Relaxed structures from a DFT study of the reaction SiH3Cl(g) → SiH2Cl* + H* (dissociative adsorption) at the two atoms of one dimer (bare Ge and bare Ge) on otherwise H-covered Si(001)-2×1

They can include metastable forms and reference structures, such as a clean host or a free molecule. Learned potentials proposed many of the starting structures, and made any amorphous part.

A slab (ClGe2H49Si111), relaxed in r2SCAN+rVV10 with the first 64 atoms held:
163
Lattice="15.3748 0 0 0 15.3748 0 0 0 27.5" pbc="T T F"
H 1.922 0.789 6
H 5.766 0.789 6
H 9.609 0.789 6
H 13.453 0.789 6
H 1.922 3.055 6
H 5.766 3.055 6
H 9.609 3.055 6
H 13.453 3.055 6
H 1.922 4.633 6
H 5.766 4.633 6
H 9.609 4.633 6
H 13.453 4.633 6
H 1.922 6.899 6
H 5.766 6.899 6
H 9.609 6.899 6
H 13.453 6.899 6
H 1.922 8.476 6
H 5.766 8.476 6
H 9.609 8.476 6
H 13.453 8.476 6
H 1.922 10.742 6
H 5.766 10.742 6
H 9.609 10.742 6
H 13.453 10.742 6
H 1.922 12.32 6
H 5.766 12.32 6
H 9.609 12.32 6
H 13.453 12.32 6
H 1.922 14.586 6
H 5.766 14.586 6
H 9.609 14.586 6
H 13.453 14.586 6
Si 1.922 1.922 6.968
Si 5.766 1.922 6.968
Si 9.609 1.922 6.968
Si 13.453 1.922 6.968
Si 1.922 5.766 6.968
Si 5.766 5.766 6.968
Si 9.609 5.766 6.968
Si 13.453 5.766 6.968
Si 1.922 9.609 6.968
Si 5.766 9.609 6.968
Si 9.609 9.609 6.968
Si 13.453 9.609 6.968
Si 1.922 13.453 6.968
Si 5.766 13.453 6.968
Si 9.609 13.453 6.968
Si 13.453 13.453 6.968
Si 0 1.922 8.327
Si 3.844 1.922 8.327
Si 7.687 1.922 8.327
Si 11.531 1.922 8.327
Si 0 5.766 8.327
Si 3.844 5.766 8.327
Si 7.687 5.766 8.327
Si 11.531 5.766 8.327
Si 0 9.609 8.327
Si 3.844 9.609 8.327
Si 7.687 9.609 8.327
Si 11.531 9.609 8.327
Si 0 13.453 8.327
Si 3.844 13.453 8.327
Si 7.687 13.453 8.327
Si 11.531 13.453 8.327
Si 3.878 0 9.685
Si 7.655 0 9.684
Si 11.566 -0.001 9.682
Si 15.344 0 9.682
Si 3.874 3.843 9.684
Si 7.652 3.845 9.686
Si 11.56 3.844 9.685
Si 15.34 3.844 9.684
Si 3.875 7.686 9.685
Si 7.659 7.687 9.686
Si 11.567 7.686 9.685
Si 15.34 7.687 9.684
Si 3.875 11.532 9.683
Si 7.654 11.531 9.684
Si 11.565 11.532 9.681
Si 15.34 11.532 9.682
Si 1.923 0 10.958
Si 9.611 -0.001 10.955
Si 1.92 3.844 10.959
Si 9.604 3.846 10.964
Si 1.921 7.686 10.959
Si 9.612 7.685 10.963
Si 1.92 11.533 10.955
Si 9.61 11.535 10.955
Si 5.768 0 11.129
Si 13.457 -0.001 11.121
Si 5.762 3.842 11.129
Si 13.45 3.845 11.124
Si 5.768 7.684 11.125
Si 13.455 7.687 11.128
Si 5.763 11.534 11.124
Si 13.452 11.531 11.123
Si 1.923 1.922 12.274
Si 9.616 1.919 12.271
Si 1.92 5.765 12.278
Si 9.642 5.769 12.293
Si 1.917 9.611 12.27
Si 9.655 9.611 12.273
Si 1.923 13.453 12.274
Si 9.614 13.454 12.274
Si 5.768 1.922 12.534
Si 13.455 1.919 12.519
Si 5.752 5.766 12.533
Si 13.435 5.762 12.526
Si 5.753 9.606 12.521
Si 13.436 9.614 12.524
Si 5.768 13.452 12.533
Si 13.455 13.454 12.521
Si 7.797 9.663 13.733
Si 0.108 1.921 13.764
Si 3.733 1.923 13.77
Si 7.806 1.915 13.767
Si 11.431 1.921 13.761
Si 7.783 5.706 13.772
Si 0.094 5.76 13.755
Si 3.725 5.766 13.787
Si 11.433 5.827 13.808
Si 11.434 9.547 13.803
Si 0.095 9.615 13.752
Si 3.725 9.609 13.771
Si 0.108 13.453 13.765
Si 3.734 13.453 13.77
Si 7.803 13.455 13.771
Si 11.429 13.451 13.764
Ge 8.741 7.69 14.706
Si 0.715 0 14.985
Si 3.123 0.001 14.988
Si 8.418 -0.001 14.99
Si 10.826 -0.001 14.982
Si 0.706 3.845 14.984
Si 3.114 3.839 14.995
Si 8.453 3.815 14.997
Si 10.859 3.857 14.97
Si 0.68 7.689 14.967
Si 3.079 7.693 14.982
Si 0.71 11.528 14.983
Si 3.119 11.532 14.988
Si 8.446 11.541 14.984
Si 10.854 11.512 14.969
Ge 11.147 7.69 15.399
H 0.18 0 16.379
H 3.658 0.001 16.382
H 7.881 0 16.383
H 11.36 0 16.377
H 0.169 3.843 16.377
H 3.642 3.828 16.391
H 7.916 3.816 16.389
H 11.373 3.828 16.372
H 0.154 7.691 16.364
H 3.551 7.714 16.396
H 5.807 8.815 16.428
H 0.176 11.527 16.377
H 3.656 11.526 16.382
H 7.891 11.499 16.373
H 11.363 11.537 16.374
H 8.004 7.808 16.652
Cl 5.848 6.042 17.314
Si 6.629 7.925 17.27
H 6.797 8.436 18.646

A slab (ClGe2H49Si111), relaxed in r2SCAN+rVV10 with the first 64 atoms held:
163
Lattice="15.3748 0 0 0 15.3748 0 0 0 27.5" pbc="T T F"
H 1.922 0.789 6
H 5.766 0.789 6
H 9.609 0.789 6
H 13.453 0.789 6
H 1.922 3.055 6
H 5.766 3.055 6
H 9.609 3.055 6
H 13.453 3.055 6
H 1.922 4.633 6
H 5.766 4.633 6
H 9.609 4.633 6
H 13.453 4.633 6
H 1.922 6.899 6
H 5.766 6.899 6
H 9.609 6.899 6
H 13.453 6.899 6
H 1.922 8.476 6
H 5.766 8.476 6
H 9.609 8.476 6
H 13.453 8.476 6
H 1.922 10.742 6
H 5.766 10.742 6
H 9.609 10.742 6
H 13.453 10.742 6
H 1.922 12.32 6
H 5.766 12.32 6
H 9.609 12.32 6
H 13.453 12.32 6
H 1.922 14.586 6
H 5.766 14.586 6
H 9.609 14.586 6
H 13.453 14.586 6
Si 1.922 1.922 6.968
Si 5.766 1.922 6.968
Si 9.609 1.922 6.968
Si 13.453 1.922 6.968
Si 1.922 5.766 6.968
Si 5.766 5.766 6.968
Si 9.609 5.766 6.968
Si 13.453 5.766 6.968
Si 1.922 9.609 6.968
Si 5.766 9.609 6.968
Si 9.609 9.609 6.968
Si 13.453 9.609 6.968
Si 1.922 13.453 6.968
Si 5.766 13.453 6.968
Si 9.609 13.453 6.968
Si 13.453 13.453 6.968
Si 0 1.922 8.327
Si 3.844 1.922 8.327
Si 7.687 1.922 8.327
Si 11.531 1.922 8.327
Si 0 5.766 8.327
Si 3.844 5.766 8.327
Si 7.687 5.766 8.327
Si 11.531 5.766 8.327
Si 0 9.609 8.327
Si 3.844 9.609 8.327
Si 7.687 9.609 8.327
Si 11.531 9.609 8.327
Si 0 13.453 8.327
Si 3.844 13.453 8.327
Si 7.687 13.453 8.327
Si 11.531 13.453 8.327
Si 3.878 0 9.685
Si 7.656 0 9.684
Si 11.566 0 9.684
Si 15.343 0 9.683
Si 3.872 3.842 9.682
Si 7.654 3.843 9.683
Si 11.566 3.843 9.684
Si 15.339 3.844 9.685
Si 3.874 7.687 9.684
Si 7.66 7.687 9.685
Si 11.568 7.687 9.687
Si 15.339 7.687 9.685
Si 3.872 11.532 9.682
Si 7.654 11.531 9.683
Si 11.566 11.531 9.684
Si 15.339 11.531 9.685
Si 1.923 0 10.958
Si 9.611 0 10.957
Si 1.919 3.844 10.958
Si 9.609 3.84 10.955
Si 1.92 7.687 10.958
Si 9.613 7.687 10.964
Si 1.919 11.531 10.958
Si 9.609 11.535 10.955
Si 5.768 0 11.127
Si 13.456 0 11.124
Si 5.762 3.837 11.119
Si 13.452 3.849 11.131
Si 5.768 7.687 11.12
Si 13.455 7.687 11.134
Si 5.762 11.538 11.119
Si 13.452 11.526 11.131
Si 1.922 1.922 12.274
Si 9.615 1.921 12.274
Si 1.918 5.766 12.274
Si 9.648 5.76 12.277
Si 1.918 9.609 12.275
Si 9.648 9.613 12.278
Si 1.922 13.453 12.274
Si 9.614 13.454 12.274
Si 5.767 1.922 12.531
Si 13.455 1.921 12.524
Si 5.75 5.762 12.514
Si 13.439 5.767 12.54
Si 5.75 9.613 12.514
Si 13.439 9.608 12.539
Si 5.767 13.453 12.531
Si 13.455 13.454 12.524
Si 7.786 5.696 13.734
Si 7.785 9.68 13.735
Si 0.11 1.922 13.767
Si 3.734 1.922 13.768
Si 7.802 1.917 13.767
Si 11.428 1.922 13.766
Si 0.105 5.767 13.767
Si 3.73 5.764 13.769
Si 11.424 5.822 13.81
Si 0.104 9.608 13.767
Si 3.73 9.611 13.77
Si 11.425 9.553 13.81
Si 0.109 13.453 13.767
Si 3.734 13.453 13.768
Si 7.802 13.459 13.768
Si 11.428 13.453 13.766
Ge 8.689 7.688 14.689
Si 0.718 0 14.987
Si 3.126 0 14.988
Si 8.414 0 14.99
Si 10.822 0 14.985
Si 0.716 3.845 14.987
Si 3.124 3.842 14.989
Si 8.44 3.824 14.992
Si 10.848 3.857 14.976
Si 0.717 7.687 14.988
Si 3.127 7.687 14.989
Si 0.715 11.529 14.986
Si 3.124 11.533 14.989
Si 10.848 11.519 14.976
Si 8.44 11.551 14.993
Ge 11.101 7.688 15.384
H 0.183 0 16.381
H 3.662 0 16.381
H 7.876 0 16.382
H 11.356 0.001 16.379
H 0.183 3.842 16.381
H 3.663 3.846 16.382
H 11.358 3.834 16.381
H 7.882 3.854 16.378
H 0.187 7.687 16.384
H 3.669 7.687 16.381
H 7.722 7.687 16.43
H 0.182 11.532 16.381
H 3.662 11.531 16.382
H 7.884 11.519 16.379
H 11.358 11.542 16.381
H 9.198 6.356 17.836
Si 8.422 7.606 17.786
H 9.205 8.837 17.976
Cl 6.88 7.531 19.132

A slab (ClGe2H49Si111), relaxed in r2SCAN+rVV10 with the first 64 atoms held:
163
Lattice="15.3748 0 0 0 15.3748 0 0 0 27.5" pbc="T T F"
H 1.922 0.789 6
H 5.766 0.789 6
H 9.609 0.789 6
H 13.453 0.789 6
H 1.922 3.055 6
H 5.766 3.055 6
H 9.609 3.055 6
H 13.453 3.055 6
H 1.922 4.633 6
H 5.766 4.633 6
H 9.609 4.633 6
H 13.453 4.633 6
H 1.922 6.899 6
H 5.766 6.899 6
H 9.609 6.899 6
H 13.453 6.899 6
H 1.922 8.476 6
H 5.766 8.476 6
H 9.609 8.476 6
H 13.453 8.476 6
H 1.922 10.742 6
H 5.766 10.742 6
H 9.609 10.742 6
H 13.453 10.742 6
H 1.922 12.32 6
H 5.766 12.32 6
H 9.609 12.32 6
H 13.453 12.32 6
H 1.922 14.586 6
H 5.766 14.586 6
H 9.609 14.586 6
H 13.453 14.586 6
Si 1.922 1.922 6.968
Si 5.766 1.922 6.968
Si 9.609 1.922 6.968
Si 13.453 1.922 6.968
Si 1.922 5.766 6.968
Si 5.766 5.766 6.968
Si 9.609 5.766 6.968
Si 13.453 5.766 6.968
Si 1.922 9.609 6.968
Si 5.766 9.609 6.968
Si 9.609 9.609 6.968
Si 13.453 9.609 6.968
Si 1.922 13.453 6.968
Si 5.766 13.453 6.968
Si 9.609 13.453 6.968
Si 13.453 13.453 6.968
Si 0 1.922 8.327
Si 3.844 1.922 8.327
Si 7.687 1.922 8.327
Si 11.531 1.922 8.327
Si 0 5.766 8.327
Si 3.844 5.766 8.327
Si 7.687 5.766 8.327
Si 11.531 5.766 8.327
Si 0 9.609 8.327
Si 3.844 9.609 8.327
Si 7.687 9.609 8.327
Si 11.531 9.609 8.327
Si 0 13.453 8.327
Si 3.844 13.453 8.327
Si 7.687 13.453 8.327
Si 11.531 13.453 8.327
Si 3.878 0 9.684
Si 7.656 0 9.683
Si 11.567 0 9.682
Si 15.344 0 9.682
Si 3.872 3.842 9.681
Si 7.652 3.843 9.681
Si 11.564 3.845 9.685
Si 15.338 3.844 9.684
Si 3.874 7.688 9.685
Si 7.662 7.688 9.686
Si 11.569 7.688 9.688
Si 15.338 7.688 9.686
Si 3.871 11.532 9.683
Si 7.653 11.531 9.682
Si 11.565 11.53 9.687
Si 15.338 11.53 9.686
Si 1.923 0 10.956
Si 9.612 0 10.954
Si 1.919 3.843 10.956
Si 9.605 3.841 10.955
Si 1.919 7.689 10.96
Si 9.615 7.689 10.967
Si 1.918 11.529 10.96
Si 9.606 11.531 10.958
Si 5.768 0.001 11.125
Si 13.458 -0.001 11.122
Si 5.762 3.836 11.118
Si 13.453 3.848 11.131
Si 5.769 7.687 11.119
Si 13.456 7.69 11.138
Si 5.762 11.537 11.118
Si 13.453 11.524 11.134
Si 1.923 1.922 12.273
Si 9.614 1.92 12.27
Si 1.919 5.764 12.271
Si 9.646 5.764 12.282
Si 1.914 9.609 12.28
Si 9.651 9.61 12.29
Si 1.923 13.454 12.272
Si 9.614 13.455 12.27
Si 5.767 1.922 12.529
Si 13.457 1.92 12.522
Si 5.752 5.761 12.512
Si 13.443 5.766 12.54
Si 5.751 9.612 12.513
Si 13.443 9.609 12.55
Si 5.767 13.454 12.527
Si 13.457 13.453 12.523
Si 0.111 1.921 13.767
Si 3.735 1.921 13.766
Si 7.803 1.917 13.765
Si 11.429 1.921 13.762
Si 7.775 5.702 13.751
Si 0.109 5.767 13.766
Si 3.732 5.763 13.765
Si 11.429 5.815 13.809
Si 0.106 9.608 13.783
Si 3.732 9.61 13.767
Si 11.43 9.56 13.824
Si 7.774 9.671 13.753
Si 0.112 13.453 13.765
Si 3.736 13.454 13.764
Si 7.801 13.459 13.763
Si 11.428 13.453 13.76
Ge 8.733 7.685 14.646
Si 0.719 -0.001 14.985
Si 3.127 0 14.985
Si 8.414 0 14.986
Si 10.823 -0.001 14.981
Si 0.718 3.845 14.985
Si 3.125 3.842 14.986
Si 8.444 3.821 14.991
Si 10.85 3.851 14.976
Si 0.725 7.681 14.993
Si 3.133 7.685 14.984
Si 0.724 11.536 14.99
Si 3.131 11.535 14.985
Si 10.844 11.528 14.981
Si 8.439 11.555 14.991
Ge 11.093 7.681 15.377
H 0.185 -0.001 16.379
H 3.665 -0.001 16.378
H 7.876 0 16.379
H 11.358 0 16.375
H 0.185 3.843 16.38
H 3.664 3.845 16.379
H 7.891 3.845 16.377
H 11.363 3.826 16.378
H 0.208 7.659 16.391
H 3.678 7.683 16.375
H 3.671 11.535 16.377
H 7.884 11.532 16.376
H 0.208 11.561 16.389
H 11.342 11.579 16.386
Cl 13.542 9.696 17.554
H 10.747 9.541 18.307
H 12.042 7.526 18.758
Si 12.04 9.002 18.78
H 12.33 9.496 20.145
